Relaxed crystal structures

LaCuSnH (P-3m1), relaxed in r2SCAN:
{"group": "P-3m1", "cell": {"a": 4.436, "c": 8.953}, "sites": [["La", "1a", 0, 0, 0], ["La", "1b", 0, 0, 0.5], ["Cu", "2d", "1/3", "2/3", 0.2291], ["Sn", "2d", "1/3", "2/3", 0.7315], ["H", "2d", "1/3", "2/3", 0.0453]]}

LaCuPb3 (Pm-3m), relaxed in r2SCAN:
{"group": "Pm-3m", "cell": {"a": 5.244}, "sites": [["La", "1a", 0, 0, 0], ["Cu", "1b", 0.5, 0.5, 0.5], ["Pb", "3c", 0, 0.5, 0.5]]}

LaCuSn3 (I4mm), relaxed in r2SCAN:
{"group": "I4mm", "cell": {"a": 4.988, "c": 10.121}, "sites": [["La", "2a", 0, 0, 0], ["Cu", "2a", 0, 0, 0.6672], ["Sn", "2a", 0, 0, 0.4177], ["Sn", "4b", 0, 0.5, 0.252]]}

LaCuSi3 (I4mm), relaxed in r2SCAN:
{"group": "I4mm", "cell": {"a": 4.37, "c": 9.308}, "sites": [["La", "2a", 0, 0, 0], ["Cu", "2a", 0, 0, 0.6386], ["Si", "2a", 0, 0, 0.3798], ["Si", "4b", 0, 0.5, 0.2521]]}

LaCuH6 (R-3m), relaxed in r2SCAN:
{"group": "R-3m", "cell": {"a": 6.418, "c": 6.236}, "sites": [["La", "3b", 0, 0, 0.5], ["Cu", "3a", 0, 0, 0], ["H", "18h", 0.1129, -0.1129, 0.1635]]}

La6CuZn (P4/mmm), relaxed in r2SCAN:
{"group": "P4/mmm", "cell": {"a": 3.776, "c": 17.817}, "sites": [["Cu", "1a", 0, 0, 0], ["Zn", "1b", 0, 0, 0.5], ["La", "2h", 0.5, 0.5, 0.097], ["La", "2g", 0, 0, 0.2484], ["La", "2h", 0.5, 0.5, 0.3982]]}

La7Cu (P-6m2), relaxed in r2SCAN:
{"group": "P-6m2", "cell": {"a": 3.827, "c": 22.613}, "sites": [["Cu", "1e", "2/3", "1/3", 0], ["La", "2g", 0, 0, 0.0898], ["La", "2h", "1/3", "2/3", 0.2264], ["La", "2i", "2/3", "1/3", 0.3619], ["La", "1b", 0, 0, 0.5]]}

La6CuZn (P4/mmm), relaxed in PBEsol:
{"group": "P4/mmm", "cell": {"a": 3.658, "c": 17.218}, "sites": [["Cu", "1a", 0, 0, 0], ["Zn", "1b", 0, 0, 0.5], ["La", "2h", 0.5, 0.5, 0.0992], ["La", "2g", 0, 0, 0.2456], ["La", "2h", 0.5, 0.5, 0.3928]]}

LaCuGa6 (P4/mmm), relaxed in r2SCAN:
{"group": "P4/mmm", "cell": {"a": 4.405, "c": 7.636}, "sites": [["La", "1a", 0, 0, 0], ["Cu", "1b", 0, 0, 0.5], ["Ga", "2h", 0.5, 0.5, 0.1589], ["Ga", "4i", 0, 0.5, 0.3328]]}

LaCuAl4Si2 (P4/mmm), relaxed in PBEsol:
{"group": "P4/mmm", "cell": {"a": 4.111, "c": 8.383}, "sites": [["La", "1a", 0, 0, 0], ["Cu", "1b", 0, 0, 0.5], ["Si", "2h", 0.5, 0.5, 0.1516], ["Al", "4i", 0, 0.5, 0.3365]]}

LaCuGa4Ge2 (P4/mmm), relaxed in PBEsol:
{"group": "P4/mmm", "cell": {"a": 4.499, "c": 7.398}, "sites": [["La", "1a", 0, 0, 0], ["Cu", "1b", 0, 0, 0.5], ["Ge", "2h", 0.5, 0.5, 0.1631], ["Ga", "4i", 0, 0.5, 0.3287]]}

LaCuAl4Ge2 (P4/mmm), relaxed in PBEsol:
{"group": "P4/mmm", "cell": {"a": 4.092, "c": 8.834}, "sites": [["La", "1a", 0, 0, 0], ["Cu", "1b", 0, 0, 0.5], ["Ge", "2h", 0.5, 0.5, 0.1607], ["Al", "4i", 0, 0.5, 0.3444]]}

LaCuAl4Si2 (P4/mmm), relaxed in r2SCAN:
{"group": "P4/mmm", "cell": {"a": 4.097, "c": 8.653}, "sites": [["La", "1a", 0, 0, 0], ["Cu", "1b", 0, 0, 0.5], ["Si", "2h", 0.5, 0.5, 0.1619], ["Al", "4i", 0, 0.5, 0.341]]}
